Relaxed structures: Cmcm CaPtO3(110) on F-43m VFeSb(110)

2 cells of CaPtO3(110) on 3 of VFeSb(110), with [001] along [1-1-2]; the film is strained by −3.9% and −4.5% in the plane and +2.6% along its normal. The learned potential PET-MAD placed the film on the substrate, for up to three pairs of terminations. DFT then relaxed up to 6 Å on each side of the interface, with the rest of the substrate held and the rest of the film rigid, and the same atoms of each slab alone.

The interface (32 Ca, 33 Fe, 96 O, 32 Pt, 33 Sb and 33 V atoms), relaxed in r2SCAN+rVV10:
259
Lattice="4.0576 5.7383 0 -8.1151 5.7383 0 0 0 60.48" pbc="T T F"
Sb -0.001 2.68 6.818
Sb -4.058 8.418 6.818
Sb -0.001 8.418 6.818
Fe -2.029 4.205 7.244
Fe 2.029 4.205 7.244
V -4.059 5.588 7.242
V -0.002 5.588 7.242
Fe -2.029 9.943 7.244
V -4.059 11.326 7.242
V -2.029 2.849 8.942
V -6.086 8.587 8.942
V -2.029 8.587 8.942
Fe -0.002 1.352 9.022
Fe -4.059 7.09 9.022
Fe -0.002 7.09 9.022
Sb -6.088 5.712 9.154
Sb -2.03 5.712 9.154
Sb 2.027 5.712 9.154
Sb -0.002 2.826 11.042
Sb -4.059 8.564 11.042
Sb -0.002 8.564 11.042
V -4.057 5.696 11.139
V 0.001 5.696 11.139
V -4.057 11.435 11.139
Fe -2.031 4.268 11.156
Fe 2.027 4.268 11.156
Fe -2.031 10.006 11.156
Fe 0 1.435 13.119
V -2.029 2.869 13.119
V 2.029 2.869 13.119
Sb -6.086 5.738 13.119
Sb -2.029 5.738 13.119
Sb 2.029 5.738 13.119
Fe -4.058 7.173 13.119
Fe 0 7.173 13.119
V -2.029 8.607 13.119
V 0 0 15.147
Sb -4.058 2.869 15.147
Sb 0 2.869 15.147
Fe -6.086 4.304 15.147
Fe -2.029 4.304 15.147
Fe 2.029 4.304 15.147
V -4.058 5.738 15.147
V 0 5.738 15.147
Sb -4.058 8.607 15.147
Fe 0 1.435 17.176
V -2.029 2.869 17.176
V 2.029 2.869 17.176
Sb -6.086 5.738 17.176
Sb -2.029 5.738 17.176
Sb 2.029 5.738 17.176
Fe -4.058 7.173 17.176
Fe 0 7.173 17.176
V -2.029 8.607 17.176
V 0 0 19.205
Sb -4.058 2.869 19.205
Sb 0 2.869 19.205
Fe -6.086 4.304 19.205
Fe -2.029 4.304 19.205
Fe 2.029 4.304 19.205
V -4.058 5.738 19.205
V 0 5.738 19.205
Sb -4.058 8.607 19.205
Fe 0 1.435 21.234
V -2.029 2.869 21.234
V 2.029 2.869 21.234
Sb -6.086 5.738 21.234
Sb -2.029 5.738 21.234
Sb 2.029 5.738 21.234
Fe -4.058 7.173 21.234
Fe 0 7.173 21.234
V -2.029 8.607 21.234
Sb -0.004 2.872 23.242
Fe 2.029 4.284 23.239
V -4.052 11.458 23.247
Fe -2.042 4.284 23.286
V -4.1 5.719 23.275
V -0.022 5.717 23.263
Sb -4.063 8.568 23.297
Sb -0.02 8.586 23.27
Fe -2.043 10.031 23.252
Sb 2.062 5.744 25.209
Fe -0.019 1.513 25.273
V 1.977 2.843 25.338
V -2.062 2.873 25.303
Sb -6.171 5.691 25.295
Sb -2.117 5.72 25.306
Fe -4.142 7.105 25.336
Fe 0.01 7.116 25.312
V -1.99 8.571 25.335
V -0.027 5.622 27.149
Fe 1.936 4.318 27.221
Sb -4.066 8.633 27.225
Fe -1.954 9.874 27.2
Sb -0.122 2.899 27.32
Sb 0.108 8.449 27.432
V -4.214 5.675 27.517
Fe -2.24 4.51 27.572
O 3.186 5.511 27.903
V -7.361 6.052 28.014
O -1.308 5.982 28.393
O -5.861 5.104 28.848
O -4.07 7.058 28.798
O -2.76 4.253 29.504
O -7.032 7.199 29.619
Ca 2.076 5.151 29.876
Ca -1.979 7.839 29.855
Pt -3.189 2.334 30.002
Pt -5.317 8.188 30.096
Pt -1.069 5.151 30.222
Pt -7.272 5.34 30.359
O -3.628 9.125 30.577
O 0.46 6.268 30.703
Ca -0.435 2.502 31.143
Ca -4.396 5.35 31.078
O 1.703 3.518 31.446
O 3.358 5.89 31.546
O -2.495 6.525 31.598
O -0.836 8.856 31.566
O -2.495 2.282 32.217
O -0.864 4.555 32.19
O -6.535 5.073 32.423
O -4.917 7.353 32.378
Ca 1.236 5.64 32.723
Ca -2.865 8.509 32.684
O 0.398 1.91 33.095
O -3.654 4.781 33.068
Pt -4.029 2.895 33.366
Pt -8.083 5.76 33.448
Pt -2.001 5.765 33.387
Pt -6.049 8.609 33.398
O -0.348 6.748 33.723
O -4.421 9.616 33.775
Ca -1.209 3.049 34.168
Ca -5.228 5.887 34.166
O 0.92 4.111 34.581
O 2.545 6.43 34.598
O -3.113 6.959 34.59
O -1.484 9.259 34.589
O -3.243 2.756 35.301
O -1.615 5.065 35.3
O -7.3 5.625 35.301
O -5.673 7.934 35.3
Ca 0.511 6.129 35.708
Ca -3.547 8.998 35.708
O -0.35 2.432 36.157
O -4.407 5.301 36.157
Pt -0.71 0.536 36.471
Pt -4.767 3.405 36.471
Pt 1.318 3.406 36.47
Pt -2.739 6.275 36.47
O 2.987 4.378 36.785
O -1.071 7.248 36.785
Ca -1.931 3.551 37.234
Ca -5.989 6.42 37.234
O 0.194 4.616 37.637
O 1.823 6.921 37.638
O -3.863 7.485 37.637
O -2.234 9.791 37.638
O 0.065 0.417 38.371
O 1.692 2.726 38.37
O -3.992 3.286 38.371
O -2.365 5.595 38.37
Ca -0.239 6.659 38.778
Ca -4.296 9.529 38.778
O -1.099 2.962 39.228
O -5.157 5.831 39.228
Pt -1.459 1.066 39.541
Pt -5.517 3.935 39.541
Pt 0.569 3.936 39.54
Pt -3.489 6.805 39.54
O 2.237 4.909 39.855
O -1.82 7.778 39.855
Ca -2.681 4.081 40.304
Ca -6.739 6.95 40.304
O -0.556 5.146 40.707
O 1.073 7.452 40.708
O -4.613 8.015 40.707
O -2.984 10.321 40.708
O -0.684 0.947 41.441
O 0.943 3.256 41.441
O -4.742 3.816 41.441
O -3.115 6.125 41.441
Ca -0.989 7.189 41.848
Ca -5.046 10.059 41.848
O -1.849 3.492 42.298
O -5.906 6.361 42.298
Pt -2.209 1.596 42.611
Pt -6.266 4.465 42.611
Pt -0.181 4.466 42.61
Pt -4.239 7.335 42.61
O 1.488 5.439 42.925
O -2.57 8.308 42.925
Ca 0.627 1.742 43.374
Ca -3.431 4.611 43.374
O -1.305 5.676 43.778
O 0.324 7.982 43.778
O -5.363 8.545 43.778
O -3.734 10.851 43.778
O -1.434 1.477 44.512
O 0.193 3.786 44.511
O -5.491 4.346 44.512
O -3.864 6.655 44.511
Ca 2.319 4.85 44.918
Ca -1.738 7.72 44.918
O -2.599 4.022 45.368
O -6.656 6.891 45.368
Pt -2.959 2.126 45.681
Pt -7.016 4.995 45.681
Pt -0.931 4.996 45.68
Pt -4.988 7.865 45.68
O 0.738 5.969 45.995
O -3.32 8.838 45.995
Ca -0.123 2.272 46.444
Ca -4.18 5.141 46.444
O 2.003 3.337 46.848
O 3.632 5.643 46.848
O -2.055 6.206 46.848
O -0.426 8.512 46.848
O -2.183 2.007 47.582
O -0.556 4.316 47.581
O -6.241 4.876 47.582
O -4.614 7.185 47.581
Ca 1.557 5.367 47.999
Ca -2.5 8.236 47.999
O 0.703 1.69 48.445
O -3.355 4.56 48.445
Pt -3.691 2.65 48.747
Pt -7.749 5.519 48.747
Pt -1.69 5.543 48.735
Pt -5.747 8.412 48.735
O -0.012 6.502 49.069
O -4.07 9.371 49.069
Ca -0.876 2.807 49.573
Ca -4.934 5.676 49.573
O 1.249 3.868 49.939
O 2.918 6.175 49.887
O -2.808 6.738 49.939
O -1.14 9.044 49.887
O -1.311 4.861 50.592
O -5.369 7.73 50.592
O -2.959 2.481 50.663
O -7.017 5.35 50.663
Ca 0.735 5.905 51.137
Ca -3.323 8.774 51.137
O -0.19 2.149 51.609
O -4.248 5.019 51.609
Pt 3.472 5.918 51.801
Pt -0.585 8.788 51.801
Pt 1.578 2.951 51.869
Pt -2.48 5.82 51.869
O -0.88 6.92 52.305
O -4.938 9.789 52.305
Ca -1.79 2.903 52.983
Ca -5.847 5.772 52.983
O 2.054 6.442 52.979
O -2.004 9.311 52.979
O -2.534 4.996 53.557
O -6.592 7.865 53.557

The strained slab of Cmcm CaPtO3(110) alone (32 Ca, 96 O and 32 Pt atoms), relaxed in r2SCAN+rVV10:
160
Lattice="4.0576 5.7383 0 -8.1151 5.7383 0 0 0 38.4" pbc="T T F"
O -1.242 6.095 6.744
Ca 1.276 5.596 6.771
O 2.25 3.607 6.942
O -1.977 1.886 7.324
O -6.008 4.703 7.391
Ca -2.049 8.237 7.482
O 0.956 1.389 8.038
O -3.049 4.284 8.057
Pt -3.331 2.417 8.542
Pt -1.408 5.344 8.48
Pt -5.583 8.281 8.479
Pt -3.398 10.996 8.538
O 0.358 6.172 8.731
O -3.786 9.03 8.669
Ca -0.621 2.38 9.196
Ca -4.688 5.32 9.182
O 3.097 5.819 9.707
O -2.593 6.338 9.714
O -0.96 8.698 9.659
O 1.387 3.446 9.776
O -1.123 4.432 10.373
O -6.824 4.988 10.421
O -5.167 7.301 10.367
O -2.772 2.129 10.459
Ca 1.054 5.501 10.733
Ca -3.047 8.38 10.739
O -3.908 4.689 11.232
O 0.151 1.811 11.257
Pt 1.834 2.762 11.585
Pt -2.224 5.646 11.58
Pt 3.853 5.656 11.577
Pt -0.216 8.531 11.579
O -0.54 6.611 11.867
O -4.603 9.479 11.87
Ca -1.408 2.946 12.326
Ca -5.469 5.812 12.325
O 0.713 3.993 12.742
O 2.339 6.312 12.739
O -3.346 6.87 12.741
O -1.729 9.186 12.738
O -3.468 2.654 13.463
O -1.84 4.963 13.462
O -7.525 5.523 13.463
O -5.898 7.832 13.462
Ca 0.286 6.028 13.869
Ca -3.772 8.897 13.869
O -0.575 2.33 14.319
O -4.632 5.2 14.319
Pt 1.093 3.304 14.631
Pt -2.964 6.173 14.631
Pt 3.123 6.173 14.632
Pt -0.935 9.042 14.632
O 2.762 4.277 14.946
O -1.296 7.146 14.946
Ca -2.156 3.449 15.395
Ca -6.214 6.318 15.395
O -0.031 4.514 15.799
O 1.598 6.82 15.799
O -4.088 7.383 15.799
O -2.459 9.689 15.799
O -0.16 0.315 16.533
O 1.468 2.624 16.532
O -4.217 3.184 16.533
O -2.59 5.493 16.532
Ca -0.464 6.558 16.939
Ca -4.521 9.427 16.939
O -1.324 2.861 17.389
O -5.382 5.73 17.389
Pt 0.344 3.834 17.701
Pt -3.714 6.703 17.701
Pt 2.373 6.703 17.702
Pt -1.684 9.572 17.702
O 2.012 4.807 18.016
O -2.045 7.676 18.016
Ca -2.906 3.979 18.465
Ca -6.964 6.848 18.465
O -0.781 5.044 18.869
O 0.848 7.35 18.869
O -4.838 7.913 18.869
O -3.209 10.219 18.869
O -0.909 0.845 19.603
O 0.718 3.154 19.602
O -4.967 3.714 19.603
O -3.34 6.023 19.602
Ca 2.844 4.219 20.01
Ca -1.214 7.088 20.01
O -2.074 3.391 20.459
O -6.131 6.26 20.459
Pt -0.406 4.364 20.771
Pt -4.464 7.233 20.771
Pt 1.624 7.233 20.772
Pt -2.434 10.102 20.772
O 1.263 5.337 21.086
O -2.795 8.206 21.086
Ca 0.402 1.64 21.536
Ca -3.656 4.509 21.536
O -1.53 5.574 21.939
O 0.099 7.88 21.939
O -5.588 8.444 21.939
O -3.959 10.749 21.939
O -1.659 1.375 22.673
O -0.032 3.684 22.672
O -5.716 4.244 22.673
O -4.089 6.553 22.672
Ca 2.094 4.749 23.08
Ca -1.963 7.618 23.08
O -2.824 3.921 23.529
O -6.881 6.79 23.529
Pt -1.156 4.894 23.842
Pt -5.213 7.763 23.842
Pt 0.874 7.763 23.843
Pt -3.184 10.632 23.843
O 0.513 5.867 24.157
O -3.545 8.736 24.157
Ca -0.348 2.17 24.606
Ca -4.405 5.039 24.606
O 1.778 3.235 25.009
O 3.407 5.541 25.009
O -2.28 6.104 25.009
O -0.651 8.41 25.009
O -2.409 1.905 25.743
O -0.781 4.214 25.742
O -6.466 4.774 25.743
O -4.839 7.084 25.742
Ca 1.332 5.266 26.16
Ca -2.725 8.135 26.16
O 0.478 1.589 26.607
O -3.58 4.458 26.607
Pt -1.915 5.441 26.896
Pt -5.972 8.31 26.896
Pt 0.141 8.287 26.908
Pt -3.916 11.156 26.908
O -0.237 6.4 27.23
O -4.295 9.269 27.23
Ca -1.101 2.706 27.734
Ca -5.159 5.575 27.734
O 2.692 6.074 28.048
O -1.365 8.943 28.048
O 1.024 3.767 28.101
O -3.033 6.636 28.101
O -3.184 2.379 28.824
O -1.536 4.759 28.753
O -7.242 5.248 28.824
O -5.594 7.628 28.753
Ca 0.51 5.803 29.299
Ca -3.548 8.672 29.299
O -0.415 2.048 29.77
O -4.473 4.917 29.77
Pt 1.353 2.849 30.03
Pt -2.705 5.718 30.03
Pt 3.247 5.817 29.963
Pt -0.81 8.686 29.963
O -1.105 6.819 30.466
O -5.163 9.688 30.466
Ca -2.015 2.801 31.144
Ca -6.072 5.671 31.144
O 1.829 6.34 31.14
O -2.229 9.21 31.14
O 1.298 2.025 31.718
O -2.759 4.894 31.718

The interface (32 Ca, 33 Fe, 96 O, 32 Pt, 33 Sb and 33 V atoms), relaxed in r2SCAN+rVV10:
259
Lattice="4.0576 5.7383 0 -8.1151 5.7383 0 0 0 60.48" pbc="T T F"
Sb -0.001 2.68 7.199
Sb -4.058 8.418 7.199
Sb -0.001 8.418 7.199
Fe -2.029 4.205 7.625
Fe 2.029 4.205 7.625
V -4.059 5.588 7.623
V -0.002 5.588 7.623
Fe -2.029 9.943 7.625
V -4.059 11.326 7.623
V -2.029 2.849 9.324
V -6.086 8.587 9.324
V -2.029 8.587 9.324
Fe -0.002 1.352 9.404
Fe -4.059 7.09 9.404
Fe -0.002 7.09 9.404
Sb -6.088 5.712 9.536
Sb -2.03 5.712 9.536
Sb 2.027 5.712 9.536
Sb -0.002 2.826 11.424
Sb -4.059 8.564 11.424
Sb -0.002 8.564 11.424
Fe -2.031 4.268 11.538
Fe 2.027 4.268 11.538
V -4.057 5.696 11.52
V 0.001 5.696 11.52
Fe -2.031 10.006 11.538
V -4.057 11.435 11.52
Fe 0 1.435 13.5
V -2.029 2.869 13.5
V 2.029 2.869 13.5
Sb -6.086 5.738 13.5
Sb -2.029 5.738 13.5
Sb 2.029 5.738 13.5
Fe -4.058 7.173 13.5
Fe 0 7.173 13.5
V -2.029 8.607 13.5
V 0 0 15.529
Sb -4.058 2.869 15.529
Sb 0 2.869 15.529
Fe -6.086 4.304 15.529
Fe -2.029 4.304 15.529
Fe 2.029 4.304 15.529
V -4.058 5.738 15.529
V 0 5.738 15.529
Sb -4.058 8.607 15.529
Fe 0 1.435 17.558
V -2.029 2.869 17.558
V 2.029 2.869 17.558
Sb -6.086 5.738 17.558
Sb -2.029 5.738 17.558
Sb 2.029 5.738 17.558
Fe -4.058 7.173 17.558
Fe 0 7.173 17.558
V -2.029 8.607 17.558
V 0 0 19.587
Sb -4.058 2.869 19.587
Sb 0 2.869 19.587
Fe -6.086 4.304 19.587
Fe -2.029 4.304 19.587
Fe 2.029 4.304 19.587
V -4.058 5.738 19.587
V 0 5.738 19.587
Sb -4.058 8.607 19.587
Fe 0 1.435 21.616
V -2.029 2.869 21.616
V 2.029 2.869 21.616
Sb -6.086 5.738 21.616
Sb -2.029 5.738 21.616
Sb 2.029 5.738 21.616
Fe -4.058 7.173 21.616
Fe 0 7.173 21.616
V -2.029 8.607 21.616
Sb -4.075 2.9 23.622
Sb -0.021 2.895 23.602
Fe 2.032 4.275 23.643
V -8.095 5.736 23.643
V -0.02 5.778 23.623
Fe -6.065 4.349 23.669
Fe -2.043 4.343 23.654
V -4.064 5.752 23.672
Sb -4.015 8.603 23.684
Fe 0.014 1.391 25.556
V -2.058 2.935 25.62
V 2.002 2.925 25.609
Sb 1.946 5.803 25.591
Sb -6.05 5.748 25.75
Sb -1.951 5.811 25.665
Fe -0.005 7.305 25.674
Fe -4.039 7.238 25.828
V -1.994 8.689 25.801
Sb 0.04 2.828 27.489
V -0.15 0.109 27.601
Fe -1.998 4.386 27.683
Fe 1.832 4.616 27.732
V -3.859 5.676 27.674
Sb -4.293 8.868 27.714
Fe -2.01 9.865 27.732
Sb -3.907 2.819 27.773
V -0.31 5.504 28.381
O 2.513 6.117 28.784
O -3.76 6.495 29.214
O 0.817 4.314 29.358
O -2.027 9.047 29.382
O -0.821 6.384 29.91
O -4.722 9.215 29.865
Ca -1.67 2.587 30.037
Ca -5.8 5.671 30.103
Pt 3.691 5.46 30.331
Pt 1.646 2.626 30.385
Pt -2.494 5.354 30.388
Pt -0.454 8.313 30.439
O 0.005 1.6 30.909
O -4.136 4.431 30.908
Ca -3.313 8.192 31.339
Ca 0.809 5.262 31.494
O -1.386 4.27 31.681
O -5.488 7.203 31.712
O 1.009 7.645 31.707
O -3.086 10.555 31.742
O -2.947 6.183 32.487
O -1.32 8.489 32.53
O 2.721 5.645 32.617
O 1.043 3.38 32.74
Ca -0.949 2.21 32.937
Ca -5.046 5.105 32.952
O -0.158 5.943 33.337
O -4.216 8.818 33.29
Pt -1.815 4.963 33.627
Pt -5.876 7.849 33.649
Pt 0.216 7.83 33.641
Pt -3.846 10.703 33.641
O 0.604 1.104 34.008
O -3.473 3.984 33.966
Ca 1.447 4.836 34.441
Ca -2.63 7.69 34.391
O -0.699 3.752 34.83
O -4.718 6.604 34.818
O 1.745 7.194 34.826
O -2.301 10.036 34.822
O 1.871 2.781 35.535
O 3.499 5.09 35.536
O -2.186 5.65 35.535
O -0.559 7.959 35.536
Ca -0.255 1.716 35.943
Ca -4.312 4.585 35.943
O 0.606 5.414 36.392
O -3.452 8.283 36.392
Pt -1.062 4.44 36.705
Pt -5.12 7.309 36.705
Pt 0.966 7.31 36.705
Pt -3.092 10.179 36.705
O -2.731 3.467 37.019
O -6.788 6.336 37.019
Ca 2.187 4.295 37.468
Ca -1.87 7.164 37.468
O 0.062 3.23 37.872
O -3.996 6.099 37.872
O 2.491 6.662 37.872
O -1.567 9.532 37.872
O -1.436 5.12 38.605
O 0.191 7.429 38.606
O -5.494 7.989 38.605
O -3.867 10.298 38.606
Ca 0.495 1.186 39.013
Ca -3.563 4.055 39.013
O 1.355 4.884 39.462
O -2.702 7.753 39.462
Pt -0.312 3.91 39.775
Pt -4.37 6.779 39.775
Pt 1.715 6.78 39.776
Pt -2.342 9.649 39.776
O -1.981 2.937 40.09
O -6.039 5.806 40.09
Ca -1.12 6.634 40.539
Ca -5.178 9.503 40.539
O 0.812 2.7 40.942
O -3.246 5.569 40.942
O 3.24 6.132 40.942
O -0.817 9.002 40.942
O -0.687 4.59 41.675
O 0.94 6.899 41.676
O -4.744 7.459 41.675
O -3.117 9.768 41.676
Ca -2.813 3.525 42.083
Ca -6.87 6.394 42.083
O 2.105 4.354 42.533
O -1.953 7.223 42.533
Pt 0.437 3.38 42.845
Pt -3.62 6.249 42.845
Pt 2.465 6.25 42.846
Pt -1.593 9.119 42.846
O -1.232 2.407 43.16
O -5.289 5.276 43.16
Ca -0.371 6.104 43.609
Ca -4.428 8.973 43.609
O -2.496 5.039 44.012
O -6.554 7.908 44.012
O -0.068 8.471 44.013
O -4.125 11.341 44.013
O 0.063 4.06 44.746
O 1.69 6.369 44.746
O -3.995 6.929 44.746
O -2.368 9.238 44.746
Ca -2.063 2.995 45.153
Ca -6.121 5.864 45.153
O -1.203 6.693 45.603
O -5.26 9.562 45.603
Pt 1.187 2.85 45.915
Pt -2.871 5.719 45.915
Pt 3.215 5.72 45.916
Pt -0.843 8.589 45.916
O -0.482 1.877 46.23
O -4.54 4.746 46.23
Ca 0.379 5.574 46.679
Ca -3.679 8.443 46.679
O -1.747 4.509 47.083
O -5.804 7.378 47.083
O 0.682 7.941 47.083
O -3.376 10.81 47.083
O 0.812 3.53 47.816
O 2.44 5.839 47.817
O -3.245 6.399 47.816
O -1.618 8.708 47.817
Ca -1.292 2.451 48.245
Ca -5.35 5.32 48.245
O -0.457 6.164 48.665
O -4.514 9.033 48.665
Pt -2.13 5.186 48.989
Pt -6.187 8.055 48.989
Pt -0.095 8.067 48.99
Pt -4.153 10.936 48.99
O 0.267 1.348 49.384
O -3.791 4.217 49.384
Ca 1.18 5.003 49.698
Ca -2.877 7.872 49.698
O -0.994 3.988 50.111
O -5.052 6.858 50.111
O 1.414 7.397 50.111
O -2.644 10.266 50.111
O 1.593 2.952 50.9
O 3.253 5.303 50.901
O -2.464 5.821 50.9
O -0.805 8.172 50.901
Ca -0.365 1.797 51.607
Ca -4.422 4.666 51.607
O 0.394 5.563 51.656
O -3.663 8.432 51.656
Pt -1.227 4.514 52.038
Pt -5.284 7.383 52.038
Pt 0.844 7.442 52.034
Pt -3.214 10.312 52.034
O -2.801 3.519 52.575
O -6.859 6.388 52.575
Ca 1.904 4.496 52.842
Ca -2.154 7.365 52.842
O -0.143 3.591 53.27
O -4.201 6.46 53.27
O 2.072 6.731 53.27
O -1.985 9.6 53.27

The strained slab of Cmcm CaPtO3(110) alone (32 Ca, 96 O and 32 Pt atoms), relaxed in r2SCAN+rVV10:
160
Lattice="4.0576 5.7383 0 -8.1151 5.7383 0 0 0 38.4" pbc="T T F"
O 0.29 3.763 7.3
O 2.125 6.358 7.301
O -3.767 6.632 7.3
O -1.933 9.228 7.301
Ca -1.775 2.867 7.698
Ca -5.833 5.736 7.698
O -1.093 6.688 7.965
O -5.151 9.557 7.965
Pt 1.371 2.826 8.507
Pt -2.687 5.695 8.507
Pt 3.369 5.652 8.507
Pt -0.688 8.521 8.507
O -0.27 1.802 8.885
O -4.327 4.671 8.885
Ca 0.513 5.552 8.944
Ca -3.544 8.421 8.944
O -1.451 4.391 9.62
O -5.509 7.261 9.62
O 0.952 7.791 9.622
O -3.106 10.66 9.622
O 1.123 3.372 10.413
O 2.77 5.702 10.413
O -2.934 6.241 10.413
O -1.287 8.572 10.413
Ca -1.064 2.363 10.825
Ca -5.122 5.232 10.825
O -0.133 6.008 11.14
O -4.19 8.877 11.14
Pt -1.803 5.043 11.53
Pt -5.861 7.912 11.53
Pt 0.219 7.905 11.53
Pt -3.839 10.774 11.53
O 0.57 1.207 11.849
O -3.488 4.077 11.849
Ca 1.424 4.907 12.276
Ca -2.633 7.776 12.276
O -0.673 3.831 12.701
O -4.731 6.701 12.701
O 1.739 7.247 12.702
O -2.318 10.117 12.702
O 1.867 2.861 13.424
O 3.495 5.17 13.424
O -2.19 5.73 13.424
O -0.563 8.039 13.424
Ca -0.259 1.796 13.831
Ca -4.316 4.665 13.831
O 0.602 5.493 14.281
O -3.456 8.363 14.281
Pt -1.066 4.52 14.593
Pt -5.124 7.389 14.593
Pt 0.962 7.389 14.594
Pt -3.096 10.259 14.594
O -2.735 3.547 14.908
O -6.792 6.416 14.908
Ca 2.183 4.375 15.357
Ca -1.874 7.244 15.357
O 0.058 3.31 15.76
O -4 6.179 15.76
O 2.487 6.742 15.761
O -1.571 9.611 15.761
O -1.44 5.199 16.494
O 0.187 7.509 16.494
O -5.498 8.069 16.494
O -3.871 10.378 16.494
Ca 0.491 1.266 16.901
Ca -3.567 4.135 16.901
O 1.351 4.963 17.351
O -2.706 7.832 17.351
Pt -0.316 3.99 17.663
Pt -4.374 6.859 17.663
Pt 1.711 6.859 17.664
Pt -2.346 9.729 17.664
O -1.985 3.017 17.978
O -6.043 5.886 17.978
Ca -1.124 6.714 18.427
Ca -5.182 9.583 18.427
O 0.808 2.78 18.831
O -3.25 5.649 18.831
O 3.236 6.212 18.831
O -0.821 9.081 18.831
O -0.691 4.67 19.564
O 0.936 6.979 19.565
O -4.748 7.539 19.564
O -3.121 9.848 19.565
Ca -2.817 3.605 19.971
Ca -6.875 6.474 19.971
O 2.101 4.433 20.421
O -1.957 7.302 20.421
Pt 0.433 3.46 20.733
Pt -3.624 6.329 20.733
Pt 2.461 6.329 20.734
Pt -1.597 9.198 20.734
O -1.236 2.487 21.048
O -5.293 5.356 21.048
Ca -0.375 6.184 21.497
Ca -4.432 9.053 21.497
O 1.557 2.249 21.901
O -2.5 5.119 21.901
O 3.986 5.682 21.901
O -0.072 8.551 21.901
O 0.059 4.139 22.634
O 1.686 6.449 22.635
O -3.999 7.009 22.634
O -2.372 9.318 22.635
Ca -2.067 3.075 23.042
Ca -6.125 5.944 23.042
O -1.207 6.772 23.491
O -5.264 9.641 23.491
Pt 1.183 2.929 23.803
Pt -2.875 5.798 23.803
Pt 3.211 5.799 23.804
Pt -0.847 8.668 23.804
O -0.486 1.957 24.118
O -4.544 4.826 24.118
Ca 0.375 5.654 24.567
Ca -3.683 8.523 24.567
O -1.751 4.588 24.971
O -5.808 7.458 24.971
O 0.678 8.021 24.971
O -3.38 10.89 24.971
O 0.808 3.609 25.704
O 2.436 5.918 25.705
O -3.249 6.479 25.704
O -1.622 8.788 25.705
Ca -1.296 2.53 26.133
Ca -5.354 5.399 26.133
O -0.461 6.243 26.553
O -4.518 9.112 26.553
Pt -2.134 5.266 26.878
Pt -6.191 8.135 26.878
Pt -0.099 8.147 26.878
Pt -4.157 11.016 26.878
O 0.263 1.428 27.272
O -3.795 4.297 27.272
Ca 1.176 5.082 27.587
Ca -2.881 7.952 27.587
O -0.998 4.068 28
O -5.056 6.937 28
O 1.41 7.476 27.999
O -2.648 10.346 27.999
O 1.589 3.032 28.789
O 3.249 5.383 28.789
O -2.468 5.901 28.789
O -0.809 8.252 28.789
Ca -0.369 1.876 29.495
Ca -4.426 4.746 29.495
O 0.39 5.642 29.544
O -3.667 8.511 29.544
Pt -1.231 4.593 29.926
Pt -5.288 7.463 29.926
Pt 0.84 7.522 29.923
Pt -3.218 10.391 29.923
O -2.805 3.599 30.463
O -6.863 6.468 30.463
Ca 1.9 4.575 30.731
Ca -2.158 7.444 30.731
O -0.147 3.67 31.159
O -4.205 6.539 31.159
O 2.068 6.81 31.158
O -1.989 9.679 31.158
